Relaxed surfaces of TiGeF6 (P1)

Miller indices refer to the conventional cell with roughly a = 5.0 Å, b = 6.2 Å, c = 8.4 Å, alpha = 76.0°, beta = 78.4°, gamma = 86.1°. A slab's termination, or an adsorbate's site, needn't be the most stable one. Unless it was free, the lattice is the bulk crystal's, which may come from another functional.

A (01-1) slab (36 F, 6 Ge and 6 Ti atoms), relaxed in r2SCAN with the first 20 atoms held:
48
Lattice="5.0485 0 0 -2.085 11.3491 0 0 0 27.7628" pbc="T T F"
F -1.144 10.102 11.667
F 4.32 1.244 11.78
F 2.969 3.522 11.892
F 0.197 7.787 11.928
F 1.206 10.125 12.81
Ti -0.293 9.176 12.922
F 0.289 3.48 13.03
Ti 3.792 2.619 13.181
F 2.25 1.328 13.448
F 3.143 8.169 13.523
F -0.937 10.447 14.346
F 4.747 1.281 14.357
F 0.586 8.208 14.487
F 3.153 3.461 14.592
Ge 2.105 7.06 14.727
Ge 1.404 0.824 15.109
F -0.729 5.738 15.983
F 2.65 8.229 16.096
F 0.612 3.423 16.244
F 1.299 10.507 16.208
F 2.234 0.894 7.335
F 0.081 2.51 7.477
F 2.521 3.622 7.514
F 3.105 7.074 7.593
Ti 1.649 2.287 8.225
F -0.216 8.684 8.912
Ti -1.18 7.238 9.137
F 0.38 6.18 9.37
F 0.663 1.039 9.573
F 3.152 1.901 9.567
F 1.111 3.628 9.768
F 3.024 5.461 9.8
Ge 4.062 0.323 10.123
F 2.729 7.912 10.308
Ge 1.448 5.121 10.787
F 1.643 5.748 17.106
Ti 0.138 4.805 17.22
F -1.333 10.45 17.329
Ti 2.16 9.618 17.464
F 0.61 8.345 17.794
F 3.565 3.987 18.004
F -0.348 6.143 18.698
F 3.134 8.268 18.678
F 0.985 3.819 18.813
F 1.573 10.447 18.915
Ge -0.23 7.841 19.421
Ge 2.652 3.741 19.733
F 2.519 5.463 20.123

A (001) slab (24 F, 4 Ge and 4 Ti atoms), relaxed in r2SCAN with the first 14 atoms held:
32
Lattice="5.0485 0 0 0.4151 6.1381 0 0 0 29.5136" pbc="T T F"
F 1.167 4.403 11.911
F 0.132 0.808 12.067
Ti 4.716 5.157 12.499
Ge 1.651 1.792 12.704
F 3.865 3.615 12.741
F 2.689 0.157 12.78
F 5.206 5.445 14.182
F 2.699 4.256 15.331
F 4.884 3.144 16.428
Ge 0.535 0.356 16.818
Ti 3.338 3.862 16.927
F 4.293 5.64 17.031
F 2.515 2.314 17.208
F 1.796 4.968 17.644
F 1.047 2.322 7.349
F 3.214 1.198 8.47
Ge 4.331 4.559 8.837
Ti 1.663 1.916 8.949
F 2.625 3.698 9.035
F 0.832 0.372 9.231
F 5.178 3.036 9.666
F 4.074 5.249 10.577
F 2.196 1.922 10.906
F 0.274 1.041 18.566
F 3.874 3.86 18.884
F 2.407 0.183 19.879
F 1.799 2.752 20.01
Ti 0.93 0.971 20.485
Ge 3.312 3.724 20.676
F 4.354 2.097 20.752
F 0.464 5.59 20.782
F 1.458 1.282 22.138

A (110) slab (36 F, 6 Ge and 6 Ti atoms), relaxed in r2SCAN with the first 16 atoms held:
48
Lattice="7.6905 0 0 0.5348 8.3623 0 0 0 25.8252" pbc="T T F"
F 4.671 5.653 11.196
F 5.495 1.852 11.405
F 0.869 2.202 11.931
F 7.268 5.991 12.145
Ge 1.508 5.965 12.317
F 3.421 2.924 12.779
Ti 5.388 5.903 12.802
F 5.323 7.678 12.839
F 5.854 3.947 12.937
Ge 5.149 2.209 13.259
F 1.285 4.405 13.344
Ti 1.609 2.408 13.533
F 2.308 0.803 13.748
F 3.883 5.563 13.686
F 7.795 2.171 14.446
F 6.287 6.022 14.63
F 6.843 3.007 7.003
F 1.473 5.13 6.969
Ge 0.354 1.856 7.716
F 4.383 2.317 7.851
Ge 4.975 4.338 7.901
Ti 1.351 5.242 8.731
F 0.983 3.25 8.822
F 3.276 4.621 8.763
F 7.283 5.544 8.816
F 6.732 1.386 9.045
F 1.869 6.911 8.992
F 5.154 8.327 9.373
F 5.505 3.614 9.54
Ti 4.818 1.684 9.593
F 3.213 2.037 10.18
F 1.497 4.915 10.714
F 2.449 3.069 15.265
F 1.733 6.796 15.255
F 4.311 7.195 15.796
Ge 6.127 7.119 16.189
F 5.046 3.133 16.312
F 1.861 0.626 16.708
F 0.472 4.015 16.943
F 2.9 5.09 16.853
Ti 2.49 7.21 16.863
Ge 2.43 3.349 17.123
F 6.008 5.43 17.104
Ti 6.404 3.499 17.415
F 6.969 1.838 17.535
F 1.022 6.881 17.812
F 3.673 7.155 18.224
F 5.852 3.677 19.052

A (010) slab (24 F, 4 Ge and 4 Ti atoms), relaxed in r2SCAN with the first 11 atoms held:
32
Lattice="5.0485 0 0 -1.6699 8.2113 0 0 0 27.7342" pbc="T T F"
F 1.148 4.383 11.763
F 0.179 2.012 12.261
F 2.671 2.552 13.061
F 3.384 5.413 13.316
Ge 4.19 1.702 13.868
F 0.705 5.975 14.307
F -0.314 3.416 14.418
Ti -0.841 5.322 14.888
F 1.356 1.238 15.631
F 3.568 6.78 15.645
F 2.665 4.364 15.793
F 3.173 6.135 7.837
F 0.036 8.013 8.094
Ti -1.064 7.064 9.057
F 4.612 0.12 9.675
F 0.859 2.708 9.677
F 0.4 6.22 9.956
F 2.997 5.922 10.51
F 3.293 3.191 10.598
F 2.129 0.763 11.055
Ti 1.773 2.522 11.144
Ge 1.525 6.226 11.623
F 3.719 1.7 16.624
F 0.137 4.78 16.598
F 0.836 7.526 17.132
Ti 2.169 1.052 17.195
Ge 1.827 4.806 17.454
F 1.706 2.95 17.72
F 0.547 0.784 18.317
F 3.026 1.038 19.075
F -0.537 3.181 19.228
Ge 4.68 1.542 19.87
